Relaxed structures from a DFT study of an O vacancy near the interface of amorphous SiO2 on amorphous InGaZnO4 (model 2)

They can include metastable forms and reference structures, such as a clean host or a free molecule. Learned potentials proposed many of the starting structures, and made any amorphous part.

A periodic cell (Ga20In20O149Si35Zn20, charge +2), relaxed in r2SCAN:
244
Lattice="11 0 0 0 11 0 0 0 26.7144" pbc="T T T"
In 8.438 5.767 0.099
In 10.996 8.988 0.073
Zn 9.065 1.133 0.226
O 7.021 1.442 0.191
O 3.542 9.016 0.169
O 7.272 3.928 0.546
Zn 10.814 3.488 0.561
O 6.728 6.86 0.767
Zn 5.883 0.111 0.854
O 6.78 9.428 0.917
O 9.742 10.518 1.021
Ga 2.557 10.48 1.111
Zn 2.663 7.513 1.218
O 9.716 7.781 1.332
Zn 2.462 2.485 1.726
O 3.939 6.176 1.7
O 4.25 0.052 1.767
O 1.462 9.145 1.834
O 9.655 2.414 1.868
O 1.114 4.024 1.979
O 1.648 0.82 2.226
O 9.062 5.283 2.165
In 8.469 9.205 2.262
Zn 10.618 0.66 2.447
In 7.907 3.396 2.542
Zn 10.659 6.58 2.455
In 5.716 6.565 2.572
O 1.475 6.806 2.949
O 3.554 3.262 3.077
In 2.775 5.18 3.158
O 6.69 1.982 3.447
Ga 4.608 10.227 3.406
O 7.433 7.538 3.517
In 0.003 3.535 3.638
Ga 1.685 8.55 3.643
O 9.006 10.763 3.581
O 6.714 4.964 3.701
O 6.419 10.172 3.724
O 3.591 8.732 3.758
Ga 8.463 5.89 3.925
Zn 4.87 2.284 4.006
Zn 1.945 0.803 4.297
Ga 7.468 0.619 4.409
O 0.172 1.648 4.39
O 9.111 3.943 4.445
O 4.385 6.203 4.412
O 3.919 0.551 4.49
O 10.059 6.626 4.473
O 0.966 9.969 4.634
Zn 6.877 8.677 5.028
O 1.578 4.533 5.055
Zn 10.186 10.997 5.179
Ga 5.555 5.057 5.261
O 1.82 7.707 5.541
Ga 3.747 7.677 5.511
O 4.755 3.459 5.738
O 8.665 1.146 5.816
O 5.197 8.806 6.014
Ga 2.781 3.521 6.131
In 0.299 6.241 6.138
O 8.348 9.307 6.081
O 6.219 0.814 6.261
O 2.496 1.685 6.322
In 9.446 3.014 6.325
O 6.674 5.911 6.414
Ga 1.13 9.377 6.471
In 4.309 10.97 6.506
O 4.017 6.601 7.037
O 0.084 10.889 6.966
O 9.671 5.11 7.077
O 2.774 9.728 7.227
Zn 7.757 10.951 7.156
Zn 6.08 2.488 7.255
O 10.889 8.221 7.424
Ga 1.049 1.337 7.489
O 0.126 2.923 7.485
Zn 5.731 7.452 7.548
Ga 7.883 5.273 7.631
Ga 9.049 8.571 7.594
O 7.936 3.164 7.819
O 2.848 4.085 7.859
O 1.107 6.074 8.219
O 8.177 7.123 8.304
Ga 2.995 5.919 8.376
O 4.448 0.542 8.562
Zn 0.113 4.46 8.731
O 8.37 9.956 8.713
Zn 3.349 2.518 8.887
O 5.409 2.986 8.948
O 5.499 8.653 8.991
O 1.734 1.393 9.194
Ga 0.686 7.844 9.246
In 3.629 9.63 9.178
O 7.177 5.092 9.388
O 2.591 7.752 9.56
Ga 8.462 2.954 9.698
O 9.811 1.609 9.849
O 4.149 5.73 9.835
Ga 8.719 6.217 9.942
O 0.533 9.656 9.934
Zn 9.81 10.594 9.91
Ga 5.514 4.485 10.077
O 9.563 4.471 10.132
O 10.279 7.23 10.228
Ga 0.527 2.016 10.438
In 6.972 8.95 10.388
In 5.17 1.277 10.471
O 3.848 2.882 10.817
O 1.011 3.815 10.76
O 7.316 2.255 10.997
O 3.536 10.636 11.041
Ga 3.682 7.083 11.157
O 7.862 7.184 11.242
O 6.123 10.654 11.326
O 8.75 9.819 11.458
Ga 2.67 3.954 11.651
In 1.558 10.193 11.671
O 5.782 4.752 11.892
O 5.283 7.9 11.856
O 0.739 1.134 12.02
Zn 10.587 4.694 11.956
O 2.908 5.722 12.24
In 7.699 0.506 12.348
In 9.641 8.034 12.293
O 2.688 8.325 12.261
Zn 6.88 3.416 12.725
In 6.666 6.431 12.82
O 10.766 6.359 12.808
In 4.345 9.651 12.817
Zn 1.452 7.088 13.182
O 0.287 9.129 13.239
O 6.181 1.799 13.417
O 2.532 3.424 13.391
O 8.089 4.774 13.481
O 10.335 3.506 13.598
O 2.383 10.599 13.726
O 9.002 0.798 13.812
O 8.146 7.623 13.845
In 0.909 2.087 13.868
O 5.543 10.475 14.228
In 3.437 5.074 14.265
O 5.245 6.242 14.422
Si 1.11 9.909 14.437
Si 9.162 4.147 14.564
Si 5.6 1.005 14.736
O 0.143 0.109 14.977
Si 9.498 0.046 15.124
O 2.154 6.532 15.054
O 4.156 1.601 15.187
O 8.913 9.568 15.302
O 8.258 3.083 15.388
Si 8.149 8.158 15.376
O 4.006 8.272 15.592
O 1.623 2.478 15.698
O 9.824 5.071 15.735
Si 5.269 7.26 15.724
O 1.433 8.953 15.682
O 6.585 8.152 15.824
O 6.593 1.193 16.013
Si 2.5 7.799 16.032
Si 3.142 2.425 16.125
O 3.833 4.011 16.153
O 9.182 0.863 16.467
Si 7.966 1.921 16.475
O 8.901 7.312 16.507
O 5.026 6.253 16.966
Si 9.38 5.886 17.077
Si 4.61 4.765 17.432
O 2.501 7.559 17.611
O 3.148 1.944 17.652
O 5.892 3.919 17.834
O 8.183 5.138 17.87
O 7.966 2.49 17.98
O 10.539 6.166 18.166
O 0.742 0.779 18.426
Si 7.373 3.892 18.5
O 3.61 4.821 18.669
Si 2.019 1.766 18.794
Si 2.553 7.925 19.192
O 1.399 3.178 19.275
O 9.875 9.771 19.283
O 2.965 9.459 19.467
Si 10.853 0.056 19.59
Si 10.839 6.536 19.726
O 1.118 7.514 19.786
O 2.905 1.079 19.968
O 3.642 7.048 19.981
O 7.345 3.921 20.11
Si 3.774 5.459 20.161
O 9.912 1.129 20.383
O 0.099 5.131 20.512
O 9.676 7.414 20.454
Si 2.558 10.61 20.541
Si 9.291 8.98 20.621
Si 1.246 3.989 20.667
O 0.96 10.534 20.668
O 5.224 5.245 20.769
O 2.627 4.759 21.048
O 7.698 9.043 20.986
Si 6.477 4.456 21.373
Si 9.398 0.574 21.826
O 0.988 2.867 21.81
O 9.82 9.96 21.867
O 7.776 0.527 21.953
O 3.197 10.484 21.995
O 5.885 3.229 22.25
Si 7.243 9.997 22.246
O 7.328 5.462 22.28
O 5.652 9.86 22.345
O 10.059 1.488 22.983
Si 4.404 10.6 23.033
Si 0.477 2.246 23.196
O 4.879 1.092 23.419
O 9.606 4.933 23.425
O 8.843 7.363 23.405
Si 8.257 5.846 23.538
Si 5.324 2.619 23.612
O 7.83 9.689 23.743
O 1.414 1.202 24.047
O 3.977 3.364 24.201
O 0.484 3.449 24.272
O 0.932 5.988 24.282
Si 8.876 8.638 24.397
O 3.901 9.907 24.403
Si 10.78 4.867 24.501
O 6.476 2.798 24.763
O 3.209 7.334 24.816
O 10.304 9.167 24.87
O 7.562 5.607 24.954
Si 2.048 6.356 25.39
Si 4.004 8.636 25.378
O 5.582 8.271 25.467
Si 1.237 1.244 25.663
Si 3.481 3.518 25.724
O 8.178 8.143 25.822
O 2.748 4.943 25.93
O 10.254 4.896 26.069
O 10.814 1.797 26.227
O 2.411 2.338 26.286
O 1.544 10.79 26.297
Si 6.388 2.896 26.373
Si 6.742 8.195 26.549
O 1.293 7.131 26.6
O 4.782 3.173 26.693

A periodic cell (Ga20In20O149Si35Zn20, charge +2), relaxed in r2SCAN:
244
Lattice="11 0 0 0 11 0 0 0 26.7144" pbc="T T T"
O 4.815 3.153 0.025
In 8.372 5.857 0.08
O 1.325 6.987 0.093
In 0.022 9.132 0.065
Zn 9.049 1.169 0.234
O 3.57 9.133 0.17
O 7.088 1.511 0.257
Zn 10.789 3.494 0.544
O 7.267 4.02 0.549
O 6.703 7.014 0.762
O 6.851 9.604 0.912
O 9.789 10.589 1.025
Zn 2.815 7.677 1.234
O 9.804 7.827 1.25
Ga 2.602 10.559 1.156
Zn 6.091 0.362 1.433
Zn 0.043 6.389 1.677
O 3.889 6.238 1.759
O 1.52 9.137 1.837
O 4.258 0.094 1.878
Zn 2.463 2.532 1.854
O 9.618 2.501 1.886
O 1.082 4.104 1.966
O 9.245 5.373 2.118
O 1.652 0.848 2.227
In 8.526 9.219 2.225
Zn 10.592 0.701 2.489
In 7.836 3.44 2.562
In 5.694 6.714 2.57
O 6.598 1.877 3.218
O 3.526 3.334 3.211
In 2.745 5.241 3.239
O 1.229 6.736 3.198
O 7.499 7.676 3.446
O 6.798 5.115 3.506
Ga 4.542 10.233 3.518
O 8.93 10.81 3.515
In 10.858 3.519 3.563
Ga 1.668 8.515 3.648
Ga 8.557 6.059 3.726
O 3.576 8.675 3.681
O 6.37 10.203 3.7
Zn 4.872 2.364 4.176
O 0.131 1.617 4.285
Ga 7.382 0.655 4.439
Zn 1.908 0.794 4.356
O 4.436 6.186 4.419
O 9.054 4.083 4.457
O 3.886 0.598 4.588
O 0.924 9.911 4.673
O 1.274 4.512 5.056
O 9.611 6.787 5.127
Zn 6.945 8.762 5.114
Zn 10.052 10.921 5.141
Ga 5.793 5.17 5.194
Ga 3.878 7.646 5.553
O 1.96 7.708 5.594
O 8.694 1.323 5.657
O 5.553 3.478 5.678
O 5.145 8.947 5.898
O 8.46 9.56 6.033
In 0.458 6.258 6.073
O 6.827 6.417 6.068
O 6.258 0.827 6.206
O 2.157 1.526 6.316
In 9.253 3.152 6.427
Ga 1.79 3.336 6.396
Ga 1.191 9.332 6.479
In 4.426 10.896 6.536
Ga 8.546 6.386 6.645
O 10.838 10.693 7.019
O 4.208 6.549 7.061
O 9.666 5.065 7.238
Zn 7.856 0.4 7.3
Zn 6.099 2.62 7.304
O 2.727 9.86 7.302
O 0.162 2.92 7.388
O 0.018 8.203 7.504
Ga 0.796 1.124 7.567
O 3.064 3.814 7.611
Ga 9.286 9.075 7.594
Zn 5.914 7.117 7.881
O 8.009 2.417 8.016
O 1.31 5.866 7.98
O 8.41 7.487 8.11
Ga 3.123 5.607 8.163
O 4.478 0.612 8.571
Zn 3.288 2.269 8.761
O 8.359 10.193 8.778
Zn 10.963 4.694 8.936
O 6.824 5.664 8.938
O 5.5 8.702 8.898
O 5.554 3.053 9.092
O 1.615 1.179 9.182
In 3.644 9.644 9.187
Ga 0.641 7.693 9.284
Ga 8.539 6.135 9.611
O 2.474 7.857 9.653
Ga 8.445 2.642 9.809
O 3.98 5.629 9.807
O 10.42 6.438 9.794
O 9.914 1.509 9.927
Ga 5.608 4.692 9.917
O 9.104 4.329 10.238
Zn 9.634 10.627 10.213
In 6.878 8.978 10.38
O 0.009 9.175 10.418
In 5.221 1.419 10.492
Ga 0.605 1.968 10.499
O 3.531 2.645 10.699
O 0.882 3.812 10.696
O 3.35 10.55 11.024
O 7.299 2.044 11.145
Ga 3.569 7.081 11.117
O 7.972 7.195 11.052
O 5.897 10.639 11.343
Ga 2.622 3.956 11.535
O 8.496 9.81 11.61
O 5.91 4.755 11.725
O 5.258 7.865 11.747
In 1.466 10.049 11.713
Zn 10.322 4.715 11.866
O 0.726 1.046 12.059
O 2.87 5.689 12.193
In 9.625 8.096 12.222
O 2.684 8.264 12.366
In 7.378 0.348 12.634
Zn 6.958 3.41 12.649
O 10.739 6.412 12.602
In 6.703 6.439 12.688
In 4.288 9.667 12.78
Zn 1.381 7.058 13.226
O 2.546 3.395 13.297
O 0.26 9.079 13.346
O 6.041 1.968 13.503
O 8.096 4.771 13.484
O 10.33 3.519 13.567
O 8.927 0.764 13.827
In 0.912 2.102 13.834
O 8.141 7.609 13.76
O 2.377 10.564 13.764
O 5.614 10.577 14.124
In 3.413 5.052 14.2
O 5.238 6.22 14.305
Si 1.103 9.906 14.496
Si 9.167 4.127 14.562
Si 5.526 1.084 14.775
O 0.118 0.115 14.996
Si 9.471 0.022 15.126
O 2.13 6.505 15.053
O 4.046 1.52 15.245
Si 8.134 8.125 15.303
O 8.915 9.524 15.268
O 8.283 3.054 15.396
O 3.999 8.246 15.504
Si 5.264 7.229 15.611
O 1.577 2.569 15.667
O 9.837 5.052 15.731
O 6.56 8.152 15.703
O 1.438 8.954 15.746
O 6.53 1.241 16.042
Si 2.51 7.783 16.014
Si 3.081 2.46 16.129
O 3.84 4.007 16.115
O 8.838 7.264 16.45
O 9.111 0.797 16.485
Si 7.945 1.907 16.485
O 5.056 6.234 16.869
Si 9.37 5.874 17.062
Si 4.621 4.771 17.391
O 2.582 7.539 17.591
O 3.086 2.019 17.66
O 5.894 3.923 17.821
O 8.197 5.117 17.878
O 7.96 2.477 17.989
O 10.52 6.211 18.147
O 0.707 0.828 18.415
Si 7.368 3.882 18.502
O 3.631 4.866 18.637
Si 1.972 1.816 18.804
Si 2.583 7.947 19.162
O 1.352 3.22 19.299
O 9.839 9.827 19.277
O 2.989 9.488 19.42
Si 10.841 0.089 19.584
Si 10.844 6.589 19.7
O 1.13 7.559 19.726
O 2.874 1.118 19.954
O 3.653 7.077 19.986
O 7.332 3.908 20.111
Si 3.789 5.485 20.14
O 9.938 1.179 20.401
O 9.693 7.47 20.445
O 0.103 5.199 20.514
Si 2.561 10.63 20.498
Si 9.289 9.028 20.623
O 0.965 10.525 20.622
Si 1.235 4.046 20.684
O 5.231 5.255 20.764
O 2.637 4.79 21.026
O 7.703 9.08 21.003
Si 6.483 4.468 21.376
Si 9.404 0.62 21.834
O 7.779 0.573 21.939
O 0.977 2.951 21.855
O 9.832 10.008 21.863
O 3.224 10.515 21.94
O 5.895 3.262 22.284
O 7.363 5.48 22.253
Si 7.254 10.043 22.257
O 5.668 9.871 22.371
O 10.055 1.534 22.999
Si 4.399 10.617 23.013
Si 0.466 2.302 23.23
O 4.891 1.1 23.418
O 9.642 5.031 23.443
O 8.816 7.43 23.387
Si 8.262 5.904 23.52
Si 5.346 2.622 23.639
O 7.872 9.774 23.749
O 1.407 1.252 24.07
O 3.998 3.351 24.244
O 0.454 3.494 24.323
O 3.818 9.899 24.339
O 0.972 6.025 24.395
Si 8.89 8.692 24.394
Si 10.785 4.929 24.546
O 6.499 2.799 24.79
O 7.548 5.654 24.925
O 10.343 9.171 24.853
O 3.208 7.353 24.983
Si 4.013 8.711 25.389
Si 2.092 6.312 25.521
O 5.6 8.41 25.46
Si 1.246 1.267 25.69
Si 3.517 3.476 25.773
O 8.175 8.218 25.814
O 2.8 4.905 25.994
O 10.235 4.969 26.111
O 10.816 1.814 26.246
O 2.428 2.325 26.323
O 1.544 10.804 26.32
Si 6.423 2.92 26.402
Si 6.752 8.376 26.561

A periodic cell (Ga20In20O149Si35Zn20), relaxed in r2SCAN:
244
Lattice="11 0 0 0 11 0 0 0 26.7144" pbc="T T T"
In 8.395 5.824 0.131
In 10.971 9.049 0.092
O 6.984 1.486 0.173
O 3.505 9.077 0.167
Zn 9.023 1.194 0.275
Zn 10.736 3.539 0.639
O 7.238 3.985 0.552
O 6.681 6.933 0.764
O 6.767 9.509 0.913
Zn 5.885 0.208 0.985
O 9.732 10.569 1.017
Ga 2.523 10.546 1.127
Zn 2.617 7.591 1.25
O 9.686 7.822 1.315
O 3.905 6.267 1.698
O 4.212 0.093 1.792
O 9.54 2.454 1.837
Zn 2.364 2.56 1.785
O 1.43 9.197 1.838
O 1.015 4.087 2.051
O 1.617 0.867 2.202
O 9.001 5.368 2.179
In 8.449 9.259 2.274
Zn 10.553 0.743 2.492
Zn 10.612 6.615 2.467
In 7.869 3.483 2.603
In 5.674 6.674 2.594
O 3.539 3.378 3.004
O 1.422 6.874 2.968
In 2.755 5.275 3.188
O 6.601 2.036 3.37
O 7.405 7.662 3.495
Ga 4.543 10.321 3.46
O 8.915 10.838 3.545
O 6.666 5.075 3.714
Ga 1.618 8.614 3.675
In 0.004 3.619 3.807
O 3.507 8.841 3.795
O 6.346 10.246 3.75
Zn 4.823 2.429 4.038
Ga 8.394 6.004 3.952
Zn 1.902 0.858 4.332
O 0.134 1.655 4.287
Ga 7.363 0.713 4.441
O 4.334 6.356 4.398
O 3.868 0.67 4.519
O 9.094 4.089 4.485
O 9.994 6.75 4.495
O 0.878 10.029 4.64
O 1.513 4.653 5.074
Zn 6.888 8.767 5.094
Zn 10.064 0.029 5.182
Ga 5.524 5.264 5.325
Ga 3.702 7.801 5.548
O 4.598 3.682 5.644
O 1.768 7.787 5.582
O 8.659 1.328 5.669
O 5.135 8.98 6.028
Ga 2.73 3.646 6.137
O 8.352 9.563 6.066
O 6.203 1.044 6.216
In 0.173 6.361 6.182
O 6.699 6.483 6.167
O 2.362 1.827 6.27
In 4.373 0.064 6.517
In 9.12 3.188 6.463
Ga 1.076 9.483 6.487
O 4.051 6.652 7.027
O 0.012 10.988 6.963
Zn 6.262 2.854 7.165
O 2.74 9.834 7.197
Zn 7.848 0.428 7.309
Ga 7.534 5.19 7.252
O 9.456 5.349 7.293
Ga 0.918 1.499 7.429
O 10.952 3.064 7.434
O 10.816 8.323 7.445
Zn 5.759 7.646 7.555
Ga 8.983 8.836 7.601
O 2.823 4.136 7.887
O 8.071 2.28 8.16
O 1.061 6.091 8.157
Ga 2.978 5.978 8.351
O 7.978 7.588 8.483
O 4.422 0.588 8.566
Zn 10.982 4.533 8.749
Zn 3.381 2.518 8.83
O 8.381 10.219 8.755
O 5.432 3.037 8.92
O 1.71 1.447 9.091
O 7.091 5.258 9.069
O 5.37 8.687 9.07
Ga 0.643 7.811 9.212
In 3.537 9.685 9.15
O 2.556 7.724 9.509
Ga 8.644 6.208 9.688
O 4.128 5.719 9.825
Ga 8.604 2.686 9.857
Ga 5.584 4.57 9.95
O 0.506 9.568 10.013
Zn 9.84 10.576 10.003
O 9.983 1.508 10.168
O 9.441 4.385 10.163
O 10.283 7.046 10.158
In 7.067 8.901 10.221
In 5.282 1.304 10.391
Ga 0.711 1.996 10.509
O 3.776 2.728 10.8
O 1.035 3.822 10.81
O 3.493 10.604 11.031
O 7.337 2.121 11.105
Ga 3.703 7.066 11.125
O 7.885 7.068 11.178
O 6.097 10.578 11.28
O 8.737 9.714 11.485
Ga 2.736 3.923 11.639
In 1.571 10.111 11.723
O 5.886 4.705 11.768
Zn 10.525 4.666 11.896
O 5.292 7.827 11.881
O 0.942 1.107 12.085
O 2.968 5.686 12.244
In 9.644 7.914 12.206
O 2.7 8.268 12.234
In 7.615 0.345 12.435
Zn 6.918 3.362 12.682
In 4.415 9.632 12.714
O 10.789 6.295 12.807
In 6.693 6.39 12.76
Zn 1.47 7.041 13.149
O 0.305 9.05 13.278
O 2.615 3.394 13.405
O 6.183 1.809 13.488
O 8.084 4.714 13.53
O 10.346 3.453 13.607
O 8.976 0.701 13.839
O 8.174 7.566 13.824
O 2.447 10.478 13.778
In 0.964 2.096 13.881
O 5.613 10.45 14.175
In 3.475 5.062 14.252
O 5.292 6.192 14.413
Si 1.141 9.842 14.46
Si 9.177 4.08 14.577
Si 5.619 0.962 14.757
O 0.173 0.061 14.978
O 2.176 6.491 15.067
Si 9.53 10.972 15.136
O 4.165 1.505 15.247
O 8.977 9.483 15.343
O 8.296 3.015 15.433
Si 8.177 8.092 15.351
O 4.037 8.219 15.606
O 1.652 2.468 15.726
Si 5.309 7.218 15.702
O 1.442 8.906 15.736
O 9.856 4.996 15.757
O 6.611 8.132 15.798
O 6.608 1.12 16.05
Si 2.527 7.758 16.037
Si 3.175 2.4 16.137
O 3.894 3.97 16.15
O 9.204 0.783 16.489
Si 7.989 1.842 16.496
O 8.873 7.22 16.503
O 5.104 6.21 16.958
Si 9.396 5.819 17.082
Si 4.655 4.734 17.427
O 2.551 7.517 17.622
O 3.168 1.956 17.679
O 5.912 3.874 17.881
O 8.231 5.052 17.906
O 7.971 2.408 18.01
O 10.547 6.153 18.173
O 0.748 0.786 18.415
Si 7.399 3.819 18.529
O 3.629 4.83 18.645
Si 2.019 1.776 18.794
Si 2.572 7.921 19.189
O 1.393 3.186 19.277
O 9.86 9.785 19.272
O 2.994 9.456 19.461
Si 10.856 0.057 19.572
Si 10.851 6.551 19.722
O 1.121 7.542 19.767
O 2.891 1.084 19.976
O 3.639 7.042 20.008
O 7.372 3.866 20.143
Si 3.799 5.451 20.142
O 9.936 1.145 20.368
O 9.685 7.432 20.449
O 0.134 5.159 20.526
Si 2.56 10.605 20.53
Si 9.288 8.997 20.62
O 0.963 10.504 20.634
Si 1.263 3.997 20.674
O 5.265 5.247 20.714
O 2.666 4.735 21.036
O 7.696 9.061 20.986
Si 6.487 4.45 21.376
Si 9.4 0.6 21.808
O 0.99 2.883 21.815
O 7.777 0.555 21.906
O 9.824 9.987 21.852
O 3.194 10.493 21.985
Si 7.241 10.032 22.238
O 5.843 3.256 22.256
O 7.324 5.468 22.281
O 5.649 9.902 22.337
O 10.041 1.527 22.962
Si 4.393 10.63 23.035
Si 0.458 2.284 23.208
O 4.86 1.125 23.413
O 9.595 4.997 23.436
O 8.786 7.415 23.388
Si 8.235 5.888 23.549
Si 5.291 2.656 23.632
O 7.839 9.754 23.729
O 1.38 1.242 24.062
O 3.939 3.392 24.207
O 0.454 3.499 24.26
O 0.914 6.027 24.302
Si 8.854 8.678 24.403
O 3.871 9.937 24.388
Si 10.755 4.913 24.53
O 6.449 2.854 24.765
O 3.189 7.377 24.823
O 10.295 9.17 24.864
O 7.542 5.657 24.962
Si 2.03 6.403 25.412
Si 3.975 8.685 25.392
O 5.557 8.339 25.464
Si 1.201 1.298 25.688
Si 3.452 3.555 25.741
O 8.137 8.204 25.812
O 2.732 4.988 25.935
O 10.217 4.934 26.085
O 10.782 1.863 26.233
O 2.377 2.39 26.286
O 1.517 10.835 26.292
Si 6.365 2.946 26.387
O 1.271 7.18 26.609
Si 6.71 8.273 26.56
O 4.758 3.218 26.688

A periodic cell (Ga20In20O149Si35Zn20, charge +1, net moment 1 μB), relaxed in r2SCAN:
244
Lattice="11 0 0 0 11 0 0 0 26.7144" pbc="T T T"
O 4.814 3.154 0.008
In 8.385 5.884 0.102
O 1.327 6.995 0.077
In 0.021 9.123 0.051
Zn 9.043 1.166 0.247
O 7.08 1.513 0.242
O 3.548 9.127 0.158
Zn 10.777 3.489 0.547
O 7.267 4.03 0.538
O 6.7 7.035 0.755
O 6.847 9.625 0.913
O 9.791 10.575 1.017
Zn 2.805 7.677 1.249
O 9.781 7.793 1.195
Ga 2.593 10.561 1.15
Zn 6.105 0.39 1.482
Zn 0.04 6.38 1.681
O 3.885 6.237 1.757
O 1.502 9.141 1.827
O 4.253 0.086 1.866
Zn 2.444 2.538 1.866
O 9.605 2.488 1.874
O 1.071 4.106 1.955
O 9.24 5.367 2.119
O 1.64 0.849 2.211
In 8.528 9.206 2.218
Zn 10.584 0.698 2.491
In 7.829 3.443 2.559
In 5.685 6.736 2.572
O 6.589 1.861 3.193
O 3.533 3.336 3.196
O 1.226 6.744 3.188
In 2.748 5.245 3.251
O 7.506 7.679 3.446
O 6.784 5.12 3.498
Ga 4.531 10.227 3.509
O 8.927 10.802 3.51
In 10.855 3.529 3.573
Ga 1.658 8.521 3.649
Ga 8.553 6.053 3.734
O 3.564 8.671 3.66
O 6.361 10.202 3.695
Zn 4.865 2.363 4.173
O 0.129 1.617 4.281
Ga 7.375 0.651 4.436
Zn 1.901 0.794 4.355
O 4.425 6.188 4.432
O 9.036 4.085 4.456
O 3.874 0.599 4.574
O 0.915 9.918 4.673
O 1.29 4.519 5.056
O 9.603 6.788 5.138
Zn 6.935 8.759 5.113
Zn 10.048 10.928 5.14
Ga 5.793 5.167 5.187
O 8.685 1.323 5.647
Ga 3.87 7.645 5.563
O 1.955 7.72 5.594
O 5.542 3.474 5.676
O 5.129 8.956 5.889
In 0.459 6.26 6.077
O 6.814 6.417 6.078
O 8.439 9.571 6.05
O 6.247 0.828 6.199
O 2.164 1.524 6.324
In 9.247 3.151 6.43
Ga 1.797 3.334 6.393
Ga 1.182 9.337 6.483
In 4.408 10.907 6.528
Ga 8.538 6.38 6.649
O 10.829 10.7 7.021
O 4.193 6.568 7.085
Zn 7.846 0.386 7.292
Zn 6.101 2.619 7.301
O 9.651 5.06 7.263
O 2.716 9.868 7.31
O 0.165 2.925 7.394
O 0.012 8.211 7.516
Ga 0.796 1.126 7.571
O 3.048 3.823 7.629
Ga 9.28 9.071 7.601
Zn 5.913 7.115 7.885
O 8.008 2.396 8.022
O 1.304 5.904 8.017
O 8.405 7.482 8.12
Ga 3.116 5.612 8.18
O 4.478 0.614 8.572
Zn 3.286 2.268 8.764
O 8.352 10.186 8.794
Zn 10.956 4.686 8.928
O 5.503 8.702 8.903
O 6.816 5.667 8.955
O 5.56 3.054 9.097
O 1.614 1.174 9.189
In 3.648 9.644 9.183
Ga 0.652 7.663 9.275
Ga 8.537 6.128 9.612
O 2.481 7.866 9.679
Ga 8.445 2.635 9.81
O 3.97 5.617 9.829
O 10.418 6.427 9.823
O 9.917 1.506 9.941
Ga 5.604 4.689 9.927
Zn 9.651 10.619 10.209
O 9.092 4.322 10.254
In 6.903 8.992 10.361
O 0.009 9.152 10.438
In 5.224 1.413 10.485
Ga 0.609 1.968 10.505
O 3.533 2.643 10.705
O 0.884 3.812 10.708
O 3.357 10.553 11.027
Ga 3.574 7.089 11.126
O 7.978 7.2 11.054
O 7.302 2.044 11.155
O 5.907 10.637 11.351
Ga 2.631 3.965 11.53
O 8.511 9.816 11.619
O 5.904 4.758 11.741
In 1.475 10.043 11.711
O 5.262 7.865 11.757
Zn 10.333 4.724 11.855
O 0.732 1.042 12.065
O 2.863 5.699 12.203
In 9.645 8.094 12.202
O 2.695 8.272 12.39
In 7.395 0.354 12.63
Zn 6.966 3.414 12.644
O 10.738 6.407 12.635
In 6.712 6.45 12.682
In 4.307 9.677 12.771
Zn 1.386 7.062 13.23
O 2.566 3.399 13.298
O 0.27 9.082 13.36
O 6.067 1.973 13.523
O 8.098 4.771 13.501
O 10.339 3.515 13.572
O 8.928 0.765 13.85
In 0.931 2.106 13.828
O 8.153 7.617 13.761
O 2.385 10.579 13.773
O 5.624 10.578 14.136
In 3.43 5.062 14.191
O 5.253 6.227 14.315
Si 1.115 9.913 14.5
Si 9.178 4.123 14.563
Si 5.545 1.083 14.783
O 0.129 0.117 15.012
Si 9.483 0.022 15.14
O 2.146 6.508 15.065
O 4.064 1.524 15.254
Si 8.148 8.126 15.302
O 8.93 9.524 15.292
O 8.298 3.057 15.414
O 4.015 8.252 15.526
Si 5.279 7.235 15.619
O 1.592 2.572 15.668
O 9.854 5.046 15.736
O 6.576 8.156 15.716
O 1.456 8.962 15.754
Si 2.523 7.787 16.018
O 6.541 1.238 16.06
Si 3.097 2.468 16.124
O 3.857 4.013 16.117
O 9.125 0.797 16.503
Si 7.957 1.906 16.495
O 8.849 7.259 16.451
O 5.076 6.239 16.881
Si 9.383 5.871 17.059
Si 4.634 4.776 17.392
O 2.587 7.54 17.598
O 3.099 2.029 17.659
O 5.904 3.928 17.834
O 8.214 5.116 17.885
O 7.968 2.477 18.002
O 10.534 6.213 18.145
O 0.717 0.832 18.4
Si 7.381 3.884 18.509
O 3.637 4.871 18.634
Si 1.978 1.823 18.792
Si 2.589 7.95 19.166
O 1.354 3.226 19.288
O 9.846 9.828 19.258
O 2.998 9.491 19.425
Si 10.845 0.093 19.565
Si 10.85 6.593 19.698
O 1.135 7.566 19.733
O 2.876 1.125 19.947
O 3.656 7.078 19.993
O 7.346 3.917 20.119
Si 3.794 5.485 20.139
O 9.939 1.185 20.374
O 9.695 7.475 20.434
O 0.109 5.203 20.511
Si 2.563 10.639 20.494
Si 9.289 9.034 20.606
O 0.966 10.53 20.607
Si 1.238 4.045 20.677
O 5.237 5.256 20.76
O 2.641 4.787 21.021
O 7.701 9.088 20.979
Si 6.487 4.47 21.382
Si 9.397 0.631 21.807
O 0.977 2.944 21.838
O 9.83 10.02 21.839
O 7.773 0.582 21.896
O 3.221 10.532 21.937
Si 7.249 10.054 22.232
O 5.892 3.258 22.274
O 7.353 5.484 22.267
O 5.663 9.878 22.345
O 10.042 1.546 22.971
Si 4.401 10.621 23.009
Si 0.457 2.304 23.217
O 4.903 1.099 23.417
O 9.643 5.057 23.435
O 8.794 7.453 23.371
Si 8.26 5.922 23.529
Si 5.348 2.625 23.638
O 7.875 9.802 23.719
O 1.391 1.25 24.053
O 3.997 3.35 24.23
O 0.445 3.5 24.298
O 3.815 9.896 24.325
O 0.974 6.026 24.385
Si 8.879 8.714 24.383
Si 10.782 4.936 24.542
O 6.504 2.814 24.78
O 10.34 9.179 24.832
O 7.562 5.679 24.938
O 3.211 7.351 24.96
Si 4.005 8.711 25.384
Si 2.095 6.315 25.512
O 5.593 8.427 25.456
Si 1.238 1.268 25.679
Si 3.514 3.475 25.763
O 8.158 8.264 25.796
O 2.803 4.907 25.977
O 10.234 4.965 26.102
O 10.807 1.815 26.226
O 2.423 2.325 26.295
O 1.542 10.805 26.303
Si 6.426 2.926 26.398
Si 6.744 8.401 26.562
